Relaxed structures from a DFT study of interstitial H near the interface of GeO2 on Ge(001)

They can include metastable forms and reference structures, such as a clean host or a free molecule. Learned potentials proposed many of the starting structures, and made any amorphous part.

A periodic cell (Ge124H7O63, charge -1), relaxed in r2SCAN:
194
Lattice="11.3532 0 0 0 11.3532 0 0.4811 -0.3806 28.5721" pbc="T T T"
O 5.006 4.842 0.109
H 4.36 9.267 0.057
O 5.799 0.573 0.588
O 3.167 2.831 0.818
O 8.578 8.228 0.79
H 11.147 5.428 1.021
Ge 7.224 1.369 1.314
Ge 2.034 7.434 1.287
Ge 9.764 9.471 1.316
Ge 1.972 1.652 1.431
Ge 4.285 4.032 1.512
Ge 10.186 4.358 1.533
Ge 3.866 9.163 1.482
Ge 7.454 7.11 1.663
Ge 0.198 8.393 2.656
Ge 3.055 11.177 2.695
Ge 8.607 11.187 2.654
Ge 0.184 2.747 2.755
Ge 5.923 2.789 2.827
Ge 2.946 5.633 2.75
Ge 5.734 8.353 2.859
Ge 8.745 5.593 3.027
Ge 10.074 1.262 4.091
Ge 1.526 9.879 4.144
Ge 4.491 1.254 4.15
Ge 1.554 4.195 4.194
Ge 7.187 9.858 4.172
Ge 7.262 4.167 4.318
Ge 4.397 6.906 4.28
Ge 10.219 7.044 4.266
Ge 3.024 2.721 5.53
Ge 8.709 2.687 5.605
Ge 2.961 8.422 5.581
Ge 8.678 8.454 5.567
Ge 0.117 11.251 5.588
Ge 5.815 5.542 5.715
Ge 0.201 5.58 5.686
Ge 5.851 11.255 5.658
Ge 1.576 1.325 6.967
Ge 10.104 4.135 7.036
Ge 7.276 7.023 7.012
Ge 4.402 9.82 7.02
Ge 10.065 9.844 7.039
Ge 7.284 1.307 7.06
Ge 4.396 4.097 7.066
Ge 1.604 7.005 7.073
Ge 2.983 -0.094 8.406
Ge 0.182 2.719 8.434
Ge 8.67 5.579 8.418
Ge 5.846 8.416 8.441
Ge 11.49 8.41 8.444
Ge 8.677 -0.105 8.491
Ge 5.844 2.709 8.468
Ge 3.007 5.561 8.477
Ge 7.259 4.173 9.845
Ge 1.577 9.835 9.827
Ge 4.401 1.294 9.864
Ge 10.121 1.315 9.88
Ge 1.577 4.129 9.88
Ge 4.449 6.985 9.87
Ge 10.07 6.984 9.867
Ge 7.242 9.828 9.898
Ge 8.694 2.776 11.247
Ge 3.01 8.431 11.239
Ge 5.796 -0.114 11.299
Ge 11.542 -0.127 11.278
Ge 3.013 2.72 11.307
Ge 11.485 5.543 11.261
Ge 5.84 5.551 11.294
Ge 8.662 8.402 11.314
Ge 7.236 1.372 12.616
Ge 1.596 6.971 12.597
Ge 1.596 1.281 12.717
Ge 4.428 4.145 12.745
Ge 10.094 4.147 12.732
Ge 7.215 6.976 12.726
Ge 4.367 9.834 12.745
Ge 10.126 9.823 12.704
Ge 8.695 0.008 13.977
Ge 11.509 2.659 14.109
Ge 2.963 5.596 14.085
Ge 8.652 5.578 14.135
Ge 0.246 8.35 14.067
Ge 5.744 8.37 14.142
Ge 2.983 -0.104 14.235
Ge 5.861 2.719 14.157
Ge 7.263 9.883 15.284
Ge 10.214 1.142 15.548
Ge 1.592 4.12 15.473
Ge 10.156 6.961 15.487
Ge 4.488 1.276 15.649
Ge 7.283 4.139 15.595
Ge 4.261 7.006 15.639
Ge 1.577 9.742 15.631
Ge 9.09 8.906 16.49
Ge 9.018 2.861 16.786
Ge 6.004 -0.204 16.887
Ge 3.294 3.05 16.915
Ge 11.329 5.304 16.858
Ge 5.64 5.44 16.881
Ge 10.998 10.411 16.932
Ge 2.932 8.421 17.28
O 10.084 4.15 17.362
O 4.476 4.244 17.522
H 6.91 0.647 17.775
H 11.346 9.175 17.931
O 8.426 8.601 18.12
H 0.578 5.782 18.162
O 6.348 6.415 18.194
O 10.954 0.231 18.326
O 8.485 2.172 18.348
O 2.476 2.503 18.393
Ge 4.699 9.726 18.373
O 2.094 7.56 18.666
O 3.938 11.077 19.244
O 6.729 3.895 19.566
O 5.506 8.755 19.631
Ge 6.361 7.23 19.745
O 10.697 7.447 19.666
Ge 9.211 8.393 19.665
Ge 8.249 3.03 19.835
Ge 0.977 8.088 19.927
Ge 11.045 10.866 19.909
Ge 2.575 2.962 20.074
O 1.094 9.824 20.113
O 9.609 4.039 20.239
O 3.838 4.141 20.316
O 9.598 9.956 20.366
O 1.112 3.781 20.53
O 7.941 7.507 20.474
Ge 5.5 4.417 20.719
Ge 3.941 0.224 20.902
O 11.325 0.871 20.949
O 5.633 6.144 20.937
O 2.797 1.528 21.048
O 8.027 1.916 21.167
O 5.56 0.73 21.336
Ge 10.939 3.914 21.361
O 1.4 7.495 21.535
O 3.51 10.222 21.902
Ge 6.555 1.929 22.111
O 5.88 3.547 22.198
O 10.892 5.428 22.187
O 5.705 8.419 22.59
Ge 11.168 1.131 22.66
O 10.658 2.796 22.676
Ge 0.48 6.729 22.812
Ge 4.431 9.497 23.181
O 10.011 -0.003 23.258
O 3.39 2.791 23.567
O 10.505 7.586 23.646
O 1.231 0.967 23.687
O 6.974 1.528 23.744
O 7.74 6.444 23.719
Ge 6.143 7.187 23.783
H 3.896 3.523 23.939
O 4.702 6.147 23.988
O 1.718 6.244 23.969
O 3.245 8.627 24.123
O 5.024 10.822 24.164
Ge 2.089 2.208 24.569
Ge 9.281 6.75 24.611
Ge 3.214 6.941 24.578
Ge 6.556 0.107 24.655
O 7.918 10.357 24.665
Ge 9.518 -0.271 24.917
O 1.03 3.551 24.902
O 10.053 5.266 25.143
O 6.051 8.246 25.192
O 10.501 9.802 25.562
H 9.502 0.978 25.772
O 2.816 1.48 25.985
Ge 11.265 4.32 25.982
O 8.768 7.656 26.04
O 6.409 0.69 26.302
O 3.122 6.738 26.319
Ge 7.123 8.027 26.538
O 1.727 10.15 26.507
O 10.401 3.015 26.792
O 11.803 7.719 26.923
Ge 11.533 9.439 26.895
Ge 2.664 0.142 27.076
O 0.89 5.103 27.217
O 6.422 6.614 27.284
Ge 1.751 6.635 27.434
O 6.926 9.465 27.52
O 4.204 10.774 27.494
Ge 5.945 10.941 27.564
O 8.119 4.34 27.655
Ge 9.37 3.226 28.208
Ge 6.96 5.412 28.442
O 10.809 9.919 28.421
O 1.778 0.673 28.489
O 8.624 1.648 28.515

A periodic cell (Ge124H7O63, charge +1), relaxed in r2SCAN:
194
Lattice="11.3532 0 0 0 11.3532 0 0.4811 -0.3806 28.5721" pbc="T T T"
O 5.017 4.834 0.108
H 4.362 9.272 0.055
O 5.795 0.579 0.593
O 3.176 2.829 0.819
O 8.583 8.222 0.789
H 11.155 5.429 1.017
Ge 7.223 1.368 1.318
Ge 2.035 7.432 1.283
Ge 9.767 9.468 1.305
Ge 1.98 1.649 1.419
Ge 4.293 4.029 1.51
Ge 10.193 4.357 1.526
Ge 3.872 9.161 1.481
Ge 7.46 7.104 1.659
Ge 0.193 2.745 2.746
Ge 2.953 5.631 2.746
Ge 0.201 8.395 2.656
Ge 3.061 11.176 2.69
Ge 8.614 11.182 2.65
Ge 5.926 2.789 2.832
Ge 5.742 8.349 2.855
Ge 8.753 5.589 3.024
Ge 10.085 1.259 4.084
Ge 1.535 9.879 4.143
Ge 4.497 1.25 4.151
Ge 1.562 4.189 4.19
Ge 7.195 9.85 4.171
Ge 7.272 4.165 4.318
Ge 4.405 6.904 4.277
Ge 10.225 7.04 4.266
Ge 3.031 2.717 5.532
Ge 8.721 2.683 5.599
Ge 2.97 8.42 5.577
Ge 8.682 8.446 5.573
Ge 0.129 11.255 5.588
Ge 5.823 5.54 5.711
Ge 0.211 5.576 5.683
Ge 5.861 11.249 5.655
Ge 1.587 1.327 6.978
Ge 10.115 4.128 7.032
Ge 7.277 7.013 7.024
Ge 4.41 9.816 7.018
Ge 10.076 9.844 7.032
Ge 7.296 1.303 7.055
Ge 4.407 4.096 7.064
Ge 1.616 7 7.07
Ge 2.999 -0.098 8.411
Ge 0.195 2.728 8.446
Ge 8.68 5.562 8.421
Ge 0.15 8.412 8.435
Ge 5.843 8.412 8.45
Ge 8.69 -0.109 8.487
Ge 5.857 2.704 8.46
Ge 3.019 5.558 8.477
Ge 10.085 6.98 9.849
Ge 1.589 9.828 9.828
Ge 4.421 1.296 9.864
Ge 10.138 1.306 9.88
Ge 1.595 4.14 9.896
Ge 7.272 4.149 9.852
Ge 4.444 6.982 9.889
Ge 7.249 9.829 9.892
Ge 0.216 -0.125 11.281
Ge 5.814 -0.114 11.304
Ge 3.03 2.713 11.309
Ge 8.709 2.745 11.26
Ge 5.853 5.538 11.289
Ge 11.51 5.584 11.268
Ge 2.996 8.429 11.266
Ge 8.67 8.389 11.287
Ge 1.636 1.26 12.732
Ge 7.257 1.344 12.657
Ge 4.44 4.143 12.739
Ge 10.123 4.157 12.694
Ge 1.575 7.006 12.679
Ge 7.236 6.973 12.71
Ge 10.142 9.795 12.672
Ge 4.364 9.851 12.741
Ge 8.724 -0.09 13.988
Ge 11.573 2.715 14.061
Ge 2.974 5.593 14.088
Ge 8.668 5.554 14.105
Ge 5.728 8.35 14.095
Ge 5.87 2.71 14.155
Ge 11.559 8.424 14.165
Ge 3.001 -0.123 14.29
Ge 7.214 9.857 15.307
Ge 10.128 1.29 15.42
Ge 1.667 4.094 15.496
Ge 10.233 6.835 15.532
Ge 7.278 4.158 15.568
Ge 4.261 7.023 15.615
Ge 4.538 1.278 15.67
Ge 1.548 9.771 15.753
Ge 8.667 8.384 16.528
Ge 8.964 2.899 16.809
Ge 6.031 -0.194 16.941
Ge 11.621 0.146 16.919
Ge 3.4 3.073 16.946
Ge 11.419 5.209 16.934
Ge 5.671 5.487 16.85
Ge 2.971 8.408 17.296
O 10.149 4.071 17.381
H 1.319 1.119 17.45
O 4.53 4.316 17.562
H 6.995 0.621 17.797
O 6.488 6.534 18.069
H 0.638 5.672 18.25
O 8.543 8.885 18.176
O 10.529 11.095 18.28
O 8.489 2.165 18.355
O 2.61 2.517 18.424
Ge 4.712 9.746 18.406
O 2.152 7.467 18.631
O 3.944 11.09 19.26
O 10.754 7.479 19.353
O 6.734 3.923 19.543
O 5.589 8.774 19.616
Ge 6.379 7.218 19.698
Ge 9.262 8.336 19.704
Ge 8.242 3.042 19.843
O 1.11 9.782 19.767
Ge 1.018 8.035 19.855
Ge 10.995 10.739 19.924
Ge 2.6 2.971 20.11
O 9.6 4.066 20.204
O 1.084 3.759 20.41
O 3.835 4.16 20.384
O 7.997 7.375 20.384
O 9.696 9.762 20.61
Ge 5.512 4.417 20.721
O 5.593 6.157 20.84
Ge 3.95 0.243 20.926
O 11.35 0.784 20.868
O 2.769 1.518 21.059
O 8.035 1.922 21.162
O 5.559 0.808 21.297
Ge 10.95 3.931 21.306
O 1.306 7.606 21.518
O 3.542 10.205 21.88
Ge 6.573 1.952 22.132
O 10.926 5.468 22.081
O 5.941 3.591 22.202
Ge 11.208 1.11 22.595
O 10.69 2.774 22.577
O 5.729 8.403 22.59
Ge 0.473 6.745 22.816
O 10.046 -0.006 23.208
Ge 4.46 9.49 23.178
O 1.278 0.965 23.602
O 3.396 2.817 23.554
O 10.496 7.578 23.64
O 7.754 6.447 23.726
O 6.99 1.541 23.753
Ge 6.163 7.195 23.814
O 1.754 6.242 23.9
H 3.915 3.518 23.967
O 4.723 6.154 23.993
O 3.261 8.629 24.11
O 5.058 10.842 24.112
Ge 2.097 2.198 24.542
Ge 9.287 6.743 24.634
Ge 3.229 6.943 24.57
O 7.953 10.367 24.63
Ge 6.585 0.104 24.655
Ge 9.557 -0.266 24.878
O 0.996 3.509 24.867
O 10.087 5.255 25.102
O 6.075 8.272 25.204
O 10.527 9.802 25.532
H 9.553 0.996 25.714
O 2.815 1.452 25.949
Ge 11.269 4.296 25.976
O 8.783 7.65 26.059
O 6.431 0.679 26.299
O 3.115 6.73 26.302
O 1.741 10.127 26.508
Ge 7.138 8.032 26.561
O 10.397 3.003 26.789
O 11.799 7.703 26.897
Ge 11.538 9.427 26.88
Ge 2.672 0.129 27.063
O 0.907 5.082 27.196
O 6.424 6.615 27.284
Ge 1.746 6.626 27.422
O 6.948 9.471 27.537
O 4.217 10.768 27.474
O 8.133 4.349 27.647
Ge 5.956 10.941 27.568
Ge 9.37 3.223 28.207
Ge 6.966 5.409 28.437
O 10.812 9.905 28.405
O 1.792 0.675 28.474
O 8.619 1.65 28.52

A periodic cell (Ge124H7O63, charge -1), relaxed in r2SCAN:
194
Lattice="11.3532 0 0 0 11.3532 0 0.4811 -0.3806 28.5721" pbc="T T T"
O 5.026 4.782 0.125
H 4.277 9.354 0.066
O 5.701 0.65 0.561
O 3.108 2.886 0.828
O 8.537 8.3 0.799
H 11.091 5.477 1.005
Ge 7.123 1.427 1.32
Ge 1.98 7.506 1.345
Ge 9.703 9.565 1.313
Ge 1.932 1.706 1.468
Ge 4.237 4.067 1.538
Ge 3.824 9.238 1.502
Ge 10.141 4.421 1.565
Ge 7.427 7.181 1.687
Ge 0.153 8.501 2.671
Ge 3.035 11.252 2.725
Ge 8.556 11.274 2.655
Ge 0.159 2.823 2.778
Ge 2.927 5.703 2.763
Ge 5.874 2.851 2.862
Ge 5.711 8.435 2.862
Ge 8.727 5.679 3.054
Ge 10.047 1.337 4.094
Ge 4.471 1.319 4.188
Ge 1.543 4.27 4.208
Ge 7.169 9.935 4.184
Ge 1.504 9.964 4.161
Ge 7.244 4.241 4.324
Ge 4.389 6.981 4.281
Ge 10.206 7.136 4.28
Ge 3.02 2.807 5.547
Ge 0.108 -0.007 5.598
Ge 8.708 2.776 5.604
Ge 2.961 8.508 5.572
Ge 8.677 8.547 5.58
Ge 5.854 -0.018 5.676
Ge 5.816 5.631 5.718
Ge 0.208 5.678 5.689
Ge 1.577 1.417 6.975
Ge 10.114 4.227 7.026
Ge 7.285 7.109 7.014
Ge 4.406 9.898 7.02
Ge 10.08 9.932 7.049
Ge 7.298 1.395 7.059
Ge 4.408 4.187 7.068
Ge 1.627 7.098 7.068
Ge 3.001 -0.001 8.398
Ge 0.206 2.833 8.433
Ge 8.699 5.676 8.411
Ge 0.18 8.509 8.443
Ge 5.866 8.51 8.436
Ge 8.703 -0.003 8.488
Ge 5.874 2.808 8.459
Ge 3.035 5.665 8.472
Ge 4.433 1.39 9.838
Ge 7.3 4.266 9.836
Ge 10.123 7.075 9.847
Ge 1.62 9.933 9.837
Ge 10.159 1.419 9.867
Ge 1.612 4.246 9.874
Ge 4.488 7.078 9.869
Ge 7.273 9.926 9.881
Ge 8.751 2.883 11.238
Ge 3.079 8.541 11.244
Ge 0.232 -0.007 11.266
Ge 5.83 -0.012 11.273
Ge 3.065 2.833 11.27
Ge 0.19 5.667 11.269
Ge 5.901 5.654 11.281
Ge 8.726 8.507 11.267
Ge 7.278 1.478 12.579
Ge 1.655 7.104 12.607
Ge 1.676 1.391 12.68
Ge 4.489 4.241 12.713
Ge 10.154 4.255 12.729
Ge 7.316 7.083 12.678
Ge 10.17 9.931 12.673
Ge 4.454 9.94 12.75
Ge 8.692 0.076 13.943
Ge 3.072 5.725 14.047
Ge 0.276 2.797 14.079
Ge 5.938 2.821 14.129
Ge 8.735 5.709 14.125
Ge 0.323 8.533 14.059
Ge 5.904 8.483 14.098
Ge 3.033 0.008 14.201
Ge 10.16 1.358 15.428
Ge 7.366 9.977 15.373
Ge 1.695 4.261 15.45
Ge 10.263 7.098 15.457
Ge 4.359 7.21 15.529
Ge 4.593 1.342 15.588
Ge 7.334 4.282 15.567
Ge 1.717 9.848 15.654
Ge 9.264 9.024 16.564
Ge 11.048 10.822 16.704
Ge 9.062 3.047 16.817
Ge 3.405 3.122 16.814
Ge 11.437 5.452 16.83
Ge 5.655 5.587 16.808
Ge 5.942 -0.217 16.953
Ge 2.729 8.154 17.161
O 10.205 4.277 17.36
O 4.514 4.367 17.463
H 6.806 0.64 17.887
H 0.705 5.958 18.116
O 8.54 8.632 18.145
O 6.411 6.441 18.18
Ge 4.448 9.621 18.237
O 2.661 2.411 18.266
O 11.064 0.134 18.376
O 8.607 2.317 18.38
O 3.75 10.992 19.172
O 6.656 3.912 19.512
O 5.371 8.765 19.54
O 1.049 9.381 19.618
Ge 6.239 7.268 19.713
Ge 9.16 8.315 19.738
O 2.128 6.806 19.825
O 10.563 7.245 19.784
Ge 2.559 2.909 19.924
Ge 8.21 3.138 19.857
Ge 11.179 10.625 19.878
O 0.941 3.533 20.136
O 3.671 4.238 20.246
Ge 0.8 7.805 20.334
O 9.49 4.215 20.402
H 2.286 6.011 20.352
O 9.697 9.846 20.426
O 7.789 7.572 20.506
Ge 5.374 4.423 20.619
Ge 3.913 0.17 20.804
O 5.507 6.143 20.875
O 0.362 0.439 21.038
O 2.913 1.591 21.006
O 7.962 1.964 21.127
O 5.56 0.612 21.235
Ge 10.993 3.898 21.243
O 3.415 10.226 21.865
Ge 6.453 1.895 22.012
O 11.518 5.362 22.018
O 5.695 3.48 22.067
O 0.806 8.039 22.07
O 10.737 2.667 22.449
Ge 11.254 1.005 22.612
O 5.516 8.338 22.637
Ge 11.56 6.746 23.071
O 9.99 -0.009 23.218
Ge 4.295 9.509 23.177
O 3.286 2.873 23.619
O 9.995 7.323 23.596
O 6.856 1.539 23.663
O 1.222 0.951 23.761
O 7.378 6.221 23.909
Ge 5.87 7.128 23.876
H 3.738 3.653 23.964
O 4.386 6.158 24.073
O 4.94 10.828 24.129
O 3.081 8.707 24.152
O 1.4 6.412 24.314
Ge 6.475 0.126 24.602
Ge 2.003 2.256 24.617
O 7.835 10.374 24.592
Ge 2.988 7.063 24.721
Ge 8.929 6.558 24.75
Ge 9.454 -0.302 24.86
O 0.873 3.56 24.891
O 9.897 5.16 25.177
O 5.851 8.238 25.247
O 10.379 9.726 25.528
H 9.461 0.934 25.739
Ge 11.177 4.317 26.043
O 2.7 1.584 26.073
O 8.542 7.572 26.126
O 6.336 0.719 26.248
O 3.016 6.918 26.462
O 1.576 10.251 26.483
Ge 6.912 8.038 26.607
O 10.367 3.007 26.887
Ge 11.407 9.498 26.904
Ge 2.558 0.192 27.1
O 11.674 7.784 27.062
O 0.817 5.154 27.225
O 6.219 6.661 27.415
O 4.111 10.81 27.441
Ge 5.848 -0.342 27.537
Ge 1.63 6.7 27.541
O 6.817 9.526 27.51
O 8.121 4.471 27.658
Ge 9.297 3.287 28.26
O 10.666 10.04 28.399
O 8.491 1.739 28.518
Ge 6.908 5.454 28.495
O 1.72 0.668 28.558

A periodic cell (Ge124H7O63, charge -1), relaxed in r2SCAN:
194
Lattice="11.3532 0 0 0 11.3532 0 0.4811 -0.3806 28.5721" pbc="T T T"
O 5.058 4.755 0.113
H 4.322 9.299 0.052
O 5.762 0.595 0.561
O 3.153 2.843 0.813
O 8.574 8.247 0.779
H 11.136 5.439 1.029
Ge 7.176 1.386 1.321
Ge 2.015 7.46 1.327
Ge 9.745 9.508 1.293
Ge 1.967 1.667 1.446
Ge 4.277 4.027 1.526
Ge 3.861 9.189 1.487
Ge 10.18 4.374 1.557
Ge 7.463 7.134 1.677
Ge 8.598 11.218 2.644
Ge 0.184 8.444 2.662
Ge 3.06 11.202 2.705
Ge 0.191 2.77 2.769
Ge 2.956 5.652 2.753
Ge 5.907 2.803 2.855
Ge 5.742 8.384 2.854
Ge 8.753 5.624 3.045
Ge 10.08 1.283 4.088
Ge 1.532 9.914 4.149
Ge 4.494 1.268 4.175
Ge 1.57 4.219 4.202
Ge 7.199 9.884 4.176
Ge 7.271 4.19 4.322
Ge 4.417 6.931 4.272
Ge 10.231 7.079 4.275
Ge 3.042 2.752 5.544
Ge 0.132 -0.064 5.593
Ge 8.733 2.719 5.598
Ge 2.986 8.455 5.562
Ge 8.698 8.491 5.576
Ge 5.874 -0.073 5.669
Ge 0.231 5.621 5.688
Ge 5.837 5.577 5.715
Ge 1.595 1.362 6.974
Ge 10.133 4.169 7.027
Ge 7.303 7.054 7.014
Ge 4.423 9.842 7.018
Ge 10.099 9.877 7.046
Ge 7.318 1.34 7.054
Ge 4.427 4.132 7.067
Ge 1.65 7.047 7.063
Ge 3.01 -0.062 8.4
Ge 0.22 2.773 8.438
Ge 8.715 5.617 8.412
Ge 5.878 8.45 8.441
Ge 0.196 8.451 8.439
Ge 8.714 -0.064 8.487
Ge 5.89 2.748 8.458
Ge 3.05 5.608 8.471
Ge 4.444 1.328 9.834
Ge 7.309 4.211 9.838
Ge 10.142 7.017 9.845
Ge 1.623 9.875 9.848
Ge 10.167 1.356 9.872
Ge 1.626 4.19 9.877
Ge 4.494 7.019 9.879
Ge 7.285 9.864 9.887
Ge 8.757 2.824 11.24
Ge 0.227 -0.072 11.287
Ge 5.824 -0.084 11.274
Ge 3.074 2.766 11.268
Ge 0.205 5.613 11.274
Ge 5.907 5.591 11.295
Ge 8.739 8.438 11.269
Ge 3.076 8.478 11.257
Ge 7.268 1.417 12.565
Ge 1.656 7.044 12.637
Ge 1.689 1.324 12.683
Ge 4.485 4.175 12.723
Ge 10.164 4.202 12.726
Ge 7.326 7.025 12.687
Ge 10.165 9.854 12.703
Ge 4.446 9.875 12.768
Ge 8.655 0.006 13.94
Ge 0.291 2.744 14.065
Ge 5.931 2.742 14.13
Ge 8.738 5.641 14.131
Ge 3.083 5.663 14.072
Ge 5.884 8.4 14.109
Ge 0.325 8.464 14.115
Ge 2.995 -0.088 14.23
Ge 10.169 1.283 15.372
Ge 7.309 9.923 15.388
Ge 1.691 4.203 15.467
Ge 10.241 7.027 15.501
Ge 4.561 1.273 15.587
Ge 7.342 4.193 15.557
Ge 4.346 7.147 15.584
Ge 1.761 9.705 15.762
Ge 9.233 8.995 16.546
Ge 11.046 10.756 16.651
Ge 9.067 2.939 16.781
Ge 3.414 3.068 16.825
Ge 5.686 5.517 16.798
Ge 11.42 5.364 16.859
Ge 5.842 11.043 16.992
O 10.199 4.163 17.358
Ge 2.633 7.851 17.407
O 4.535 4.308 17.465
H 6.692 0.506 17.975
H 0.668 5.822 18.176
O 6.478 6.365 18.17
O 8.512 8.777 18.17
O 10.948 0.154 18.315
O 8.602 2.187 18.335
O 2.725 2.329 18.297
Ge 4.405 9.43 18.276
O 3.479 10.652 19.34
O 2.32 7.268 19.444
O 6.682 3.803 19.483
O 10.729 7.521 19.558
O 5.47 8.696 19.55
H 2.018 10.107 19.618
Ge 6.336 7.192 19.705
Ge 9.202 8.385 19.709
Ge 8.237 3.032 19.802
O 1.084 9.734 19.831
Ge 2.592 2.881 19.94
Ge 10.996 10.864 19.904
O 0.971 3.49 20.14
Ge 0.971 7.898 20.228
O 3.747 4.15 20.267
O 9.508 4.125 20.318
O 7.913 7.506 20.472
O 9.684 9.893 20.507
Ge 5.44 4.351 20.614
Ge 3.891 0.106 20.853
O 5.647 6.063 20.889
O 11.433 0.758 20.998
O 2.847 1.495 20.985
O 5.558 0.581 21.101
O 8.01 1.854 21.085
Ge 11.009 3.928 21.196
O 11.417 5.504 21.788
Ge 6.494 1.804 21.959
O 0.914 8.061 21.969
O 3.414 10.23 21.994
O 5.775 3.399 22.058
O 10.761 2.87 22.568
O 5.551 8.306 22.624
Ge 11.165 1.173 22.675
Ge 11.648 6.762 22.96
Ge 4.331 9.439 23.237
O 9.926 0.138 23.282
O 6.874 1.427 23.608
O 3.323 2.818 23.553
O 10.125 7.356 23.59
O 1.196 0.982 23.727
O 7.491 6.223 23.84
Ge 5.953 7.077 23.837
H 3.838 3.558 23.898
O 4.49 6.076 24.031
O 1.498 6.299 24.147
O 3.133 8.605 24.194
O 4.976 10.755 24.187
Ge 6.516 0.06 24.615
Ge 2.061 2.231 24.596
O 7.882 10.315 24.622
Ge 9.032 6.561 24.702
Ge 3.058 6.929 24.672
Ge 9.473 -0.306 24.922
O 0.988 3.56 24.937
O 9.96 5.135 25.122
O 5.919 8.175 25.217
O 10.475 9.733 25.48
H 9.438 0.873 25.871
O 2.797 1.515 26.008
Ge 11.208 4.285 26.027
O 8.621 7.557 26.087
O 6.393 0.689 26.249
O 3.051 6.716 26.405
O 1.656 10.211 26.47
Ge 6.985 7.996 26.577
O 10.382 2.966 26.84
O 11.766 7.741 26.941
Ge 11.484 9.455 26.865
Ge 2.625 0.162 27.082
O 0.782 5.123 27.257
O 6.295 6.617 27.381
Ge 1.671 6.638 27.512
O 6.87 9.483 27.483
O 4.17 10.782 27.452
Ge 5.907 10.972 27.536
O 8.159 4.42 27.647
Ge 9.344 3.244 28.243
O 10.732 9.958 28.368
O 1.761 0.668 28.513
O 8.544 1.693 28.516
Ge 6.952 5.411 28.482
